Relaxed structures: Pd3Pt on amorphous ZrO2

The learned potential PET-MAD made the oxide and the electrode by melting and quenching. DFT then relaxed the atoms toward forces of 0.1 eV/Å.

A periodic stack of oxide and electrode (O84Pd62Pt20Zr42), relaxed in r2SCAN:
208
Lattice="10.5 0 0 0 10.5 0 0 0 26.5158" pbc="T T T"
O 6.795 5.702 0.005
Zr 3.544 2.901 0.11
Zr 1.222 6.33 0.299
Zr 10.171 2.725 0.848
Zr 9.504 9.696 0.761
O 8.085 8.09 0.866
Zr 6.918 1.489 1.011
O 0.619 4.59 1.103
O 0.412 8.099 1.109
O 3.691 0.803 1.24
O 5.379 3.127 1.231
O 0.381 0.751 1.306
O 8.125 3.25 1.436
O 5.233 8.639 1.459
O 4.961 5.971 1.817
O 7.82 10.335 1.83
Zr 6.872 4.88 1.871
O 2.732 2.997 2.056
O 2.238 6.393 2.154
O 2.682 9.119 2.243
Zr 2.076 0.574 2.483
Zr 7.135 8.518 2.632
Zr 3.955 7.543 2.774
O 0.069 2.89 2.942
O 7.667 6.443 2.933
O 6.055 1.324 3.009
Zr 1.494 4.473 3.106
Zr 0.921 7.995 3.126
Zr 4.53 2.813 3.278
O 9.284 8.448 3.297
O 0.173 6.062 3.572
O 6.103 4.186 3.655
O 0.807 10.018 3.752
O 5.522 7.917 3.98
O 8.715 1.123 4.061
O 3.131 1.309 4.102
O 3.346 4.422 4.102
O 2.556 7.607 4.417
Zr 9.014 6.566 4.564
O 7.49 9.415 4.749
O 8.691 4.584 4.772
Zr 6.794 1.022 4.89
Zr 9.752 2.78 4.862
Zr 9.643 9.953 4.955
O 1.031 3.884 5.092
O 5.219 2.406 5.277
O 10.493 7.994 5.502
Zr 6.644 4.304 5.618
O 7.234 6.515 5.781
O 5.281 10.285 5.766
O 10.436 1.14 5.935
Zr 3.528 0.861 6.046
O 7.759 2.582 5.951
Zr 6.024 8.235 5.968
Zr 2.867 4.353 6.11
O 4.844 4.917 6.318
Zr 2.119 7.937 6.359
O 4.173 7.757 6.488
O 2.312 9.914 6.469
O 2.827 2.53 6.944
O 1.983 5.901 7.022
Pt 9.054 0.681 7.401
Pd 8.097 6.103 7.774
Pd 5.78 10.412 7.874
Pd 8.052 3.341 8.244
Pd 0.206 5.106 8.158
Pd 10.418 7.747 8.216
Pd 7.905 8.856 8.164
Pd 5.51 5.141 8.27
Pd 4.477 7.79 8.535
Pd 0.029 2.402 8.748
Pt 2.814 2.718 9.023
Pd 5.52 2.535 9.118
Pd 2.912 5.508 9.107
Pd 10.262 10.127 9.421
Pd 7.682 0.837 9.536
Pt 3.98 0.426 9.776
Pd 2.285 8.851 9.885
Pd 6.737 6.747 10.029
Pd 8.995 5.311 10.124
Pt 6.001 9.302 10.275
Pd 0.918 6.699 10.481
Pd 8.908 8.075 10.5
Pd 0.912 3.898 10.604
Pt 1.637 0.95 10.744
Pd 5.273 4.68 10.819
Pt 7.525 3.228 10.892
Pt 4.32 7.241 11.047
Pt 9.679 1.663 11.301
Pt 3.602 2.645 11.463
Pd 5.903 1.155 11.625
Pt 2.817 5.133 11.784
Pt 0.483 9.372 11.945
Pd 8.148 10.12 11.96
Pd 3.981 9.647 12.174
Pd 9.479 4.114 12.511
Pd 7.322 5.567 12.537
Pd 9.825 6.941 12.556
Pd 6.464 8.081 12.58
Pd 2.28 7.556 12.804
Pd 1.271 2.518 12.971
Pd 5.667 3.407 13.098
Pd 4.742 6.051 13.437
Pd 7.884 1.95 13.482
Pd 3.832 1.303 13.738
Pd 1.052 5.211 13.714
Pd 10.065 0.538 13.847
Pd 6.11 10.307 13.963
Pd 2.006 9.927 14.129
Pd 3.331 3.815 14.245
Pt 8.661 8.715 14.16
Pt 4.253 8.462 14.626
Pd 9.205 5.873 14.802
Pd 0.564 7.819 14.879
Pd 9.919 3.204 14.981
Pt 7.347 4.132 15.038
Pd 6.692 6.987 15.036
Pt 2.833 6.358 15.415
Pd 1.587 1.619 15.545
Pt 5.872 1.968 15.493
Pd 5.035 4.92 15.938
Pt 1.553 4.184 16.131
Pt 7.448 9.873 16.136
Pd 3.909 0.167 16.178
Pd 10.204 10.109 16.34
Pd 8.371 1.783 16.527
Pd 8.902 7.634 16.718
Pd 2.312 8.604 16.737
Pd 3.732 2.76 17.011
Pt 5.425 8.512 16.998
Pd 8.97 4.762 17.267
Pd 0.663 6.327 17.281
Pd 6.536 3.486 17.614
Pd 0.145 2.691 17.72
Pd 6.727 6.263 17.662
Pd 5.937 0.796 17.93
Pd 3.886 6.436 17.873
Pd 1.754 0.51 18.019
Pt 0.242 8.707 18.447
Pd 7.631 9.035 18.544
Pd 2.119 4.497 18.55
Pd 9.487 0.601 18.814
Pd 3.789 9.202 18.873
O 6.76 3.668 19.638
O 4.736 5.85 19.858
O 5.694 0.746 20.092
O 8.538 5.736 20.154
O 3.576 2.558 20.318
Zr 6.686 6.727 20.315
O 1.115 7.809 20.309
O 8.466 1.691 20.491
O 2.027 5.359 20.51
Zr 0.024 6.063 20.5
O 7.236 8.654 20.561
Zr 5.075 3.868 20.69
O 10.433 3.904 20.751
Zr 3.274 7.103 20.836
Zr 8.38 3.661 20.911
Zr 0.858 9.861 20.859
O 3.056 9.338 20.959
Zr 3.942 0.663 21.142
Zr 7.336 0.151 21.169
O 1.547 1.228 21.172
Zr 1.859 3.321 21.384
O 9.423 9.803 21.453
O 5.192 7.511 21.655
O 6.593 5.11 21.76
O 3.667 4.413 22.125
O 5.888 2.73 22.349
O 10.244 6.274 22.42
O 5.566 10.365 22.531
O 2.897 6.987 22.823
O 3.384 1.43 22.97
O 8.684 3.596 22.969
O 0.961 9.255 23.004
O 7.906 0.621 23.238
O 1.39 3.848 23.335
Zr 5.648 8.374 23.398
Zr 9.391 9.667 23.46
O 7.695 8.376 23.567
Zr 6.386 4.47 23.714
Zr 3.069 5.03 23.939
Zr 5.324 1.502 24.044
O 10.376 0.947 24.057
Zr 9.994 5.161 24.09
O 7.944 5.698 24.175
O 5.025 5.994 24.198
Zr 2.201 8.265 24.288
O 4.006 9.219 24.252
Zr 8.738 2.135 24.442
Zr 1.876 1.146 24.474
O 4.45 3.474 24.59
O 1.464 6.267 24.722
O 6.83 2.737 24.894
O 3.799 1.219 25.387
O 9.789 3.546 25.431
O 9.445 9.001 25.402
Zr 7.996 7.324 25.517
O 5.935 8.014 25.466
O 1.956 9.961 25.53
O 9.798 6.305 25.803
O 5.965 0.415 26.042
O 1.625 2.427 26.009
O 3.226 5.007 26.186
O 3.158 7.708 26.233
Zr 4.865 6.466 26.345
O 8.773 1.226 26.404
Zr 4.15 9.787 26.464

A periodic stack of oxide and electrode (O84Pd62Pt20Zr42), relaxed in r2SCAN:
208
Lattice="10.5 0 0 0 10.5 0 0 0 26.9183" pbc="T T T"
Zr 7.565 6.152 0.3
Zr 2.664 3.452 0.353
O 3.728 1.655 0.477
Zr 10.04 3.915 0.503
Zr 7.993 1.445 0.678
O 1.269 5.146 0.882
O 3.656 6.925 1.243
O 0.937 2.59 1.385
O 0.87 7.729 1.411
Zr 9.792 9.233 1.391
O 8.531 3.293 1.674
Zr 2.755 8.972 1.677
O 9.411 5.655 1.768
O 4.003 3.852 1.887
O 1.103 10.183 2.004
O 6.635 5.544 2.108
O 9.117 0.645 2.227
O 6.519 1.748 2.195
O 4.234 10.228 2.423
Zr 4.526 1.797 2.457
Zr 4.541 5.751 2.697
O 8.681 8.281 2.659
Zr 0.745 6.167 2.827
Zr 0.584 1.375 3.045
Zr 8.19 4.758 3.257
O 2.587 1.72 3.382
O 2.97 8.33 3.562
O 2.531 5.559 3.657
O 5.397 7.311 3.705
O 6.685 10.025 3.688
Zr 7.657 1.351 4.028
O 9.553 2.423 4.08
O 10.091 5.083 4.212
Zr 4.878 9.272 4.204
O 7.102 3.455 4.282
O 0.47 7.562 4.375
O 4.858 1.636 4.5
Zr 7.939 8.605 4.492
O 4.857 4.84 4.669
O 7.859 6.396 4.792
O 8.961 10.331 4.79
O 0.947 0.66 5.061
O 1.612 3.331 5.209
Zr 2.893 1.444 5.39
Zr 2.208 8.05 5.456
Zr 2.933 4.827 5.619
O 3.487 9.916 5.562
Zr 5.892 6.48 5.733
O 6.216 8.494 5.738
Zr 5.844 3.089 5.938
Zr 10.239 3.13 5.854
Zr 9.864 6.426 5.94
O 3.82 6.852 5.922
O 7.081 1.551 5.951
O 1.396 6.123 6.308
O 9.079 8.271 6.304
O 3.811 3.072 6.396
Zr 10.103 10.135 6.463
O 9.243 4.647 6.655
O 9.613 1.559 6.943
O 6.258 4.846 6.939
O 1.231 9.02 6.868
Pd 4.251 7.064 8.007
Pd 0.923 1.675 8.098
Pd 4.879 9.736 8.293
Pd 1.081 4.306 8.367
Pd 8.178 1.875 8.508
Pd 1.362 7.047 8.573
Pd 8.7 4.738 8.73
Pd 2.005 9.828 8.778
Pd 5.446 2.087 8.851
Pd 9.117 7.475 8.922
Pt 5.965 5.139 9.064
Pd 9.679 10.197 9.381
Pt 2.801 2.573 9.486
Pt 6.436 7.83 9.49
Pd 3.183 5.291 9.774
Pt 6.874 0.021 9.912
Pd 10.148 2.834 10.17
Pd 3.553 8.117 10.223
Pd 3.962 0.402 10.479
Pd 0.156 5.634 10.507
Pd 7.357 3.21 10.585
Pt 0.66 8.403 10.739
Pd 1.211 0.749 11.01
Pd 7.894 6 10.957
Pd 4.687 3.476 11.075
Pd 8.341 8.738 11.283
Pd 5.167 6.261 11.394
Pd 8.77 1.053 11.626
Pt 1.79 3.745 11.617
Pd 5.581 9.082 11.789
Pd 2.232 6.606 12.03
Pt 6.012 1.362 12.139
Pt 9.339 4.143 12.315
Pd 2.668 9.389 12.37
Pt 3.202 1.742 12.678
Pt 9.866 7.016 12.685
Pd 6.58 4.434 12.829
Pd 10.353 9.745 12.944
Pd 3.794 4.765 13.24
Pt 7.027 7.274 13.224
Pd 0.344 2.071 13.27
Pd 7.497 10.068 13.554
Pd 4.269 7.597 13.659
Pd 0.938 5.005 13.778
Pd 8.032 2.37 13.868
Pd 4.701 10.376 14.029
Pd 5.22 2.654 14.327
Pt 1.432 7.904 14.25
Pd 8.573 5.444 14.468
Pd 1.94 0.254 14.571
Pd 2.427 3.061 14.903
Pd 5.692 5.731 14.979
Pd 9.005 8.254 14.965
Pt 9.577 0.551 15.144
Pd 10.038 3.432 15.488
Pd 2.904 5.983 15.489
Pt 6.203 8.562 15.502
Pt 6.634 0.876 15.776
Pd 0.157 6.342 16.015
Pd 3.452 8.829 15.963
Pd 7.133 3.743 16.053
Pt 3.89 1.193 16.25
Pt 0.678 9.234 16.412
Pt 4.408 3.973 16.523
Pt 7.564 6.574 16.718
Pd 1.062 1.57 16.767
Pt 8.145 9.7 17.086
Pd 1.558 4.326 17.177
Pd 8.688 1.969 17.27
Pd 4.871 6.876 17.306
Pd 9.21 4.752 17.684
Pd 2.131 7.237 17.768
Pd 5.408 9.968 17.776
Pd 9.646 7.716 17.992
Pd 5.776 2.2 18.068
Pd 2.62 10.167 18.17
Pd 3.058 2.298 18.537
Pd 6.499 4.808 18.457
Pd 10.398 0.1 18.633
Pd 3.716 4.876 18.803
Pd 0.191 2.83 18.926
Pd 7.753 0.796 19.337
O 5.198 9.029 19.639
O 8.692 8.095 19.828
O 1.071 6.21 20.115
O 2.242 8.44 20.364
O 6.341 4.295 20.583
Zr 0.071 8.012 20.631
Zr 6.984 8.813 20.578
O 9.627 3.501 20.674
Zr 3.038 6.542 20.704
O 10.471 10.163 20.664
O 2.919 4.444 20.796
Zr 4.641 3.252 21.047
Zr 3.76 9.725 20.964
O 3.6 1.361 21.304
Zr 0.524 4.72 21.438
O 7.846 10.468 21.431
O 9.669 6.324 21.624
O 4.368 7.595 21.748
Zr 7.858 3.514 21.77
O 6.228 2.22 21.981
O 7.164 7.499 22.102
O 5.511 9.792 22.176
Zr 9.66 10.492 22.459
O 2.082 6.187 22.698
O 10.467 8.632 22.66
O 2.446 9.858 22.664
Zr 2.445 1.341 23.018
O 8.577 1.945 23.048
O 1.469 3.378 22.966
O 4.185 3.8 23.085
O 9.611 4.364 23.134
Zr 6.692 0.669 23.264
O 7.17 4.73 23.316
Zr 8.694 6.337 23.398
Zr 5.555 7.876 23.407
O 0.477 1.074 23.634
Zr 1.669 8.109 23.922
Zr 2.623 4.724 24.135
O 8.287 10.058 24.059
Zr 10.138 2.811 24.307
O 10.468 6.72 24.353
O 3.678 8.303 24.417
O 4.937 6.136 24.474
O 7.469 7.424 24.596
O 3.379 1.214 24.661
Zr 5.74 4.041 24.655
O 5.833 9.647 24.664
O 5.987 1.955 24.786
O 2.304 6.341 25.481
O 1.163 3.622 25.597
O 3.831 4.084 25.747
O 1.03 8.636 25.697
Zr 7.605 9.14 25.787
Zr 4.649 0.411 25.974
O 9.154 2.503 26.107
O 9.295 5.331 26.14
Zr 4.175 7.252 26.131
O 6.622 4.694 26.288
Zr 0.376 6.772 26.35
O 6.169 7.588 26.788
O 3.765 9.233 26.822
O 9.002 10.323 26.777
O 6.509 0.221 26.871
O 8.974 7.811 26.876

A periodic stack of oxide and electrode (O84Pd62Pt20Zr42), relaxed in r2SCAN:
208
Lattice="10.5 0 0 0 10.5 0 0 0 26.8197" pbc="T T T"
O 5.326 2.691 0
Zr 7.379 9.635 0.017
O 2.764 2.345 0.052
Zr 3.682 4.306 0.144
O 5.379 5.607 0.094
O 9.38 3.346 0.243
Zr 7.439 2.336 0.258
O 1.416 8.352 0.423
O 0.644 0.947 0.702
O 9.364 8.944 0.757
O 8.527 0.739 0.886
O 2.634 5.903 0.966
O 6.077 0.422 1.1
O 7.672 6.213 1.098
O 3.016 10.425 1.1
O 10.455 5.992 1.534
Zr 5.694 6.923 1.616
O 1.168 3.522 1.676
O 4.352 8.361 1.84
O 6.985 8.583 1.941
Zr 2.248 1.727 2.121
O 7.322 3.267 2.078
Zr 9.578 3.951 2.245
Zr 2.324 8.796 2.215
O 3.862 3.999 2.266
Zr 8.956 7.304 2.342
Zr 9.822 0.129 2.377
O 4.284 1.474 2.497
Zr 2.109 5.08 2.857
Zr 5.38 10.058 2.926
O 1.363 0.084 3.037
O 9.904 2.121 3.144
Zr 5.588 2.909 3.129
O 10.465 8.589 3.075
O 8.583 5.39 3.283
O 5.683 6.284 3.46
O 2.255 7.086 3.462
O 6.403 1.112 3.843
O 3.604 9.726 3.842
O 0.327 4.508 4.003
O 8.813 10.297 4.075
O 2.205 2.279 4.202
O 8.482 7.523 4.494
O 2.865 5.002 4.82
O 6.147 9.171 4.77
O 5.378 3.461 4.992
Zr 2.42 0.267 5.118
Zr 0.185 2.676 5.204
Zr 9.219 5.556 5.185
Zr 6.094 7.148 5.159
Zr 10.053 8.839 5.216
Zr 7.374 0.158 5.477
Zr 2.379 6.877 5.492
O 0.41 0.672 5.614
O 0.241 6.808 5.724
O 1.687 8.89 5.653
O 8.967 3.602 5.792
O 7.143 5.547 5.936
Zr 3.352 3.275 6.013
O 4.32 7.213 5.984
O 3.604 1.294 6.275
O 8.731 9.553 6.544
O 7.002 1.718 6.627
O 1.437 3.382 6.575
Zr 6.618 3.631 6.801
O 4.668 3.95 7.401
Pd 2.835 8.524 7.626
Pd 10.366 0.205 7.703
Pd 8.111 6.048 7.766
Pd 1.529 4.401 9.43
Pd 4.163 4.475 9.376
Pd 1.471 1.784 9.495
Pd 4.119 1.818 9.498
Pd 1.538 7.015 9.491
Pd 4.171 7.11 9.526
Pt 6.748 1.849 9.607
Pd 9.343 1.835 9.624
Pd 9.431 4.447 9.579
Pt 6.793 4.475 9.565
Pd 1.528 9.665 9.614
Pd 4.187 9.746 9.612
Pd 9.455 7.106 9.672
Pt 6.765 7.157 9.715
Pt 6.78 9.754 9.707
Pt 9.37 9.678 9.755
Pd 2.856 3.143 11.568
Pd 5.473 3.179 11.629
Pd 2.886 5.743 11.559
Pd 0.245 0.511 11.729
Pd 2.86 0.531 11.677
Pt 0.23 3.138 11.652
Pd 8.089 3.155 11.736
Pd 0.281 5.757 11.672
Pd 5.497 5.773 11.69
Pd 8.144 5.766 11.75
Pd 0.291 8.37 11.738
Pd 2.885 8.385 11.669
Pd 5.479 0.577 11.753
Pd 8.104 0.555 11.822
Pt 5.507 8.424 11.768
Pt 8.162 8.412 11.814
Pd 1.593 4.467 13.748
Pd 1.567 1.854 13.773
Pt 4.2 1.886 13.784
Pd 4.212 4.48 13.751
Pt 9.451 4.462 13.819
Pd 1.616 7.092 13.775
Pt 4.24 7.103 13.789
Pt 1.614 9.719 13.824
Pd 4.261 9.753 13.845
Pd 6.795 1.822 13.923
Pd 9.437 1.839 13.861
Pd 6.827 4.441 13.855
Pd 6.867 7.068 13.882
Pd 9.491 7.099 13.87
Pt 6.87 9.724 13.938
Pd 9.489 9.714 13.905
Pd 3.002 0.588 15.865
Pt 5.513 3.084 15.948
Pt 0.286 3.183 15.908
Pt 2.915 3.195 15.912
Pd 0.3 5.831 15.911
Pd 2.943 5.827 15.867
Pd 2.961 8.44 15.896
Pd 5.62 8.439 15.939
Pd 0.325 0.538 15.953
Pd 8.088 0.511 16.019
Pd 8.136 3.16 15.981
Pt 5.559 5.762 15.988
Pt 8.182 5.799 16.031
Pd 0.343 8.452 15.995
Pt 8.213 8.421 16.054
Pd 4.411 9.832 17.798
Pd 6.89 1.829 18.035
Pd 1.607 1.931 18.035
Pd 4.258 1.914 18.043
Pt 9.509 1.873 17.99
Pd 1.594 4.522 17.977
Pd 1.652 7.204 17.97
Pd 9.477 4.477 18.073
Pd 4.242 4.564 18.073
Pd 9.504 7.129 18.147
Pd 4.279 7.217 18.066
Pd 1.776 9.834 18.082
Pd 6.864 4.461 18.192
Pd 6.884 7.078 18.153
Pd 7.011 9.691 18.214
Pd 9.621 9.798 18.175
O 1.5 6.053 19.728
O 2.314 9.777 20.124
O 4.638 1.478 20.151
O 3.9 4.605 20.164
O 6.757 4.028 20.345
O 6.516 9.691 20.313
O 9.942 8.401 20.447
Zr 4.411 9.932 20.392
Zr 3.28 6.47 20.669
Zr 0.498 10.241 20.799
Zr 4.945 3.205 21.083
O 9.535 4.722 21.084
Zr 0.159 6.536 21.168
O 4.534 7.986 21.203
Zr 7.954 8.681 21.202
O 6.902 6.747 21.315
O 1.081 1.67 21.492
Zr 7.646 4.919 21.86
O 1.817 7.453 21.963
Zr 0.153 3.284 22.143
O 9.017 10.322 22.067
O 1.218 4.98 22.346
O 3.958 10.489 22.417
O 9.189 7.13 22.526
O 3.985 5.766 22.567
O 1.28 9.941 22.635
O 3.615 2.878 22.663
O 6.123 3.885 22.758
Zr 5.51 7.061 22.896
O 8.938 2.829 23.001
O 6.5 1.232 23.069
O 6.894 8.812 23.113
Zr 2.444 1.121 23.269
Zr 8.475 0.947 23.703
Zr 2.181 8.386 23.786
Zr 2.603 4.662 23.852
O 7.108 6.103 23.913
O 4.268 8.312 23.904
Zr 5.398 10.118 23.921
O 1.341 2.854 23.965
Zr 5.67 2.809 24.413
Zr 8.757 7.711 24.403
O 4.243 1.258 24.69
O 2.258 6.545 24.72
O 0.33 8.149 24.882
O 4.239 4.208 24.956
O 8.798 9.694 25.042
O 2.072 10.233 24.953
O 10.155 1.266 25.1
O 7.087 1.065 25.419
O 7.234 3.709 25.446
O 9.408 6.136 25.606
O 1.636 4.497 25.883
O 7.234 7.773 25.858
O 5.363 9.68 25.884
Zr 7.351 5.655 26.018
Zr 0.22 9.921 26.046
Zr 0.664 2.668 26.251
Zr 0.918 6.504 26.452
Zr 4.364 0.796 26.774

A periodic stack of oxide and electrode (O84Pd62Pt20Zr42), relaxed in r2SCAN:
208
Lattice="10.5 0 0 0 10.5 0 0 0 26.1624" pbc="T T T"
Zr 7.787 8.842 0
O 9.268 3.242 0.131
O 8.559 0.177 0.231
Zr 7.457 2.039 0.212
Zr 4.831 6.167 0.362
O 0.492 1.453 0.936
O 8.986 7.473 1.102
O 3.171 0.131 1.208
O 5.694 1.867 1.17
O 1.201 3.946 1.225
O 4.373 8.035 1.163
O 0.595 9.249 1.241
O 4.008 4.555 1.636
O 1.088 6.777 1.851
O 6.682 9.24 1.925
O 8.669 4.841 1.958
O 6.093 6.38 2.05
O 8.204 1.981 2.213
Zr 9.916 3.123 2.163
Zr 1.6 0.345 2.355
Zr 2.211 5.217 2.485
Zr 4.631 2.721 2.55
Zr 10.175 7.997 2.814
Zr 7.396 0.264 3.119
Zr 5.328 8.093 3.09
O 2.864 1.856 3.235
Zr 7.362 5.469 3.33
O 9.188 9.784 3.296
O 0.261 1.693 3.545
O 0.525 4.294 3.604
O 3.505 6.765 3.589
O 5.815 4.104 3.71
O 5.857 1.578 3.771
O 1.168 9.422 3.888
O 8.701 6.925 4.01
O 3.098 4.223 4.308
O 4.048 9.147 4.453
O 6.577 9.326 4.523
O 0.745 6.869 4.566
Zr 1.604 2.805 4.737
O 8.325 4.209 4.744
O 6.1 6.71 4.68
O 8.275 1.199 4.935
Zr 2.45 7.934 5.011
Zr 10.058 0.172 5.061
Zr 6.697 2.804 5.222
Zr 4.528 5.404 5.245
Zr 9.996 5.366 5.358
O 1.266 1.097 5.837
Zr 7.809 7.898 5.819
O 9.317 9.121 6.011
Zr 5.111 9.896 6.12
O 0.711 4.015 6.175
O 5.732 1.219 6.251
O 5.59 4.117 6.323
O 3.402 6.693 6.292
O 8.866 6.38 6.684
O 6.343 8.588 7.028
Pd 7.703 1.178 7.104
Pd 2.422 10.266 7.058
Pd 10.18 2.419 7.282
Pd 6.312 3.875 8.915
Pd 3.656 6.462 8.9
Pd 8.923 6.484 8.893
Pd 1.045 6.497 9.001
Pd 6.285 6.494 9.015
Pd 3.695 9.078 8.99
Pt 3.814 1.228 9.077
Pd 3.705 3.83 9.057
Pd 8.916 3.83 9.085
Pd 1.108 3.879 9.084
Pt 1.02 9.091 9.138
Pd 6.329 9.136 9.095
Pd 1.19 1.197 9.158
Pt 6.407 1.253 9.229
Pt 9.09 1.079 9.272
Pd 2.365 5.228 11.138
Pd 4.973 5.243 11.086
Pt 7.604 5.23 11.082
Pd 10.239 5.226 11.11
Pd 7.644 7.845 11.112
Pt 10.226 7.837 11.094
Pd 2.41 2.601 11.213
Pd 5.019 2.627 11.187
Pd 7.645 2.61 11.227
Pd 10.3 2.596 11.234
Pd 2.368 7.84 11.162
Pt 4.981 7.858 11.16
Pd 2.433 10.472 11.24
Pt 5.049 10.481 11.224
Pd 7.693 10.441 11.264
Pt 10.313 10.44 11.301
Pt 8.91 6.613 13.226
Pd 3.682 1.377 13.341
Pd 1.042 3.985 13.291
Pd 3.67 4.015 13.277
Pd 6.28 4.033 13.259
Pd 8.902 3.991 13.251
Pd 1.036 6.615 13.268
Pd 3.654 6.641 13.276
Pd 6.27 6.634 13.272
Pd 6.298 9.252 13.308
Pd 1.073 1.35 13.385
Pt 6.305 1.396 13.359
Pd 8.948 1.367 13.363
Pd 1.06 9.222 13.398
Pd 3.665 9.249 13.358
Pd 8.958 9.225 13.375
Pt 4.948 2.814 15.418
Pd 7.566 2.802 15.422
Pd 10.195 2.769 15.424
Pd 2.308 5.41 15.399
Pt 4.925 5.433 15.422
Pd 7.545 5.419 15.404
Pt 10.171 5.393 15.36
Pt 7.577 8.03 15.441
Pd 2.343 0.133 15.541
Pd 4.962 0.169 15.475
Pd 7.592 0.165 15.459
Pt 10.225 0.155 15.546
Pt 2.339 2.759 15.456
Pd 2.324 8.027 15.526
Pd 4.953 8.064 15.472
Pt 10.215 7.984 15.558
Pd 6.224 1.594 17.514
Pd 0.935 4.115 17.502
Pd 8.849 4.147 17.491
Pd 0.971 1.512 17.628
Pd 8.848 1.543 17.62
Pd 3.61 1.57 17.61
Pd 3.563 4.21 17.567
Pd 6.196 4.225 17.592
Pd 3.617 6.833 17.616
Pd 6.222 6.817 17.584
Pd 6.298 9.447 17.599
Pd 8.887 9.391 17.569
Pt 0.975 6.725 17.664
Pd 8.828 6.77 17.702
Pd 1.034 9.373 17.746
Pt 3.668 9.44 17.677
O 4.343 1.468 19.566
O 1.137 2.02 19.614
O 8.172 2.095 19.658
O 6.696 9.735 19.744
O 6.085 4.254 19.753
O 1.045 5.714 19.759
O 8.509 6.228 19.816
O 0.175 9.568 19.752
Zr 8.605 0.112 20.026
Zr 8.065 4.108 20.144
O 4.796 7.807 20.052
O 3.304 4.359 20.216
Zr 10.382 7.473 20.31
Zr 6.892 7.589 20.293
Zr 3.179 6.518 20.374
Zr 4.772 10.111 20.426
Zr 1.298 3.777 20.634
Zr 4.848 3.057 20.802
Zr 1.353 0.399 20.896
O 8.635 8.692 20.983
O 1.778 7.702 21.086
O 9.957 0.92 21.436
O 9.747 3.936 21.399
O 3.033 9.861 21.36
O 5.069 1.223 21.909
O 2.212 2.116 21.879
O 6.62 6.491 21.908
O 7.154 3.31 21.991
O 7.757 0.363 22.208
O 9.854 7.044 22.266
O 5.556 9.093 22.3
O 1.595 4.858 22.406
O 3.81 6.774 22.355
O 4.401 3.798 22.681
O 0.858 9.568 22.664
Zr 8.962 2.168 22.757
Zr 9.279 9.327 22.975
Zr 2.625 8.612 23.061
Zr 10.242 5.407 23.289
Zr 6.089 0.291 23.492
Zr 5.944 7.418 23.537
Zr 3.279 1.964 23.628
O 10.31 3.287 23.824
Zr 3.064 5.473 23.838
Zr 6.258 3.8 23.855
O 1.516 6.893 23.907
O 3.79 10.427 23.935
O 9.652 0.562 24.017
O 8.167 5.07 24.012
O 7.507 8.816 23.972
O 7.548 2.057 24.281
O 5.164 2.105 24.438
O 5.091 5.476 24.487
O 4.223 7.904 24.576
O 2.598 3.664 24.711
O 1.644 1.315 24.814
O 9.84 8.599 25.001
O 1.972 9.064 25.224
O 10.334 5.648 25.389
O 5.967 10.059 25.508
Zr 0.837 3.04 25.562
Zr 0.273 10.413 25.59
O 6.777 6.964 25.661
Zr 4.023 9.575 25.91
O 6.744 4.075 26.014
O 2.8 6.144 26.007
Zr 0.992 7.342 25.967
Zr 8.328 5.415 26.058
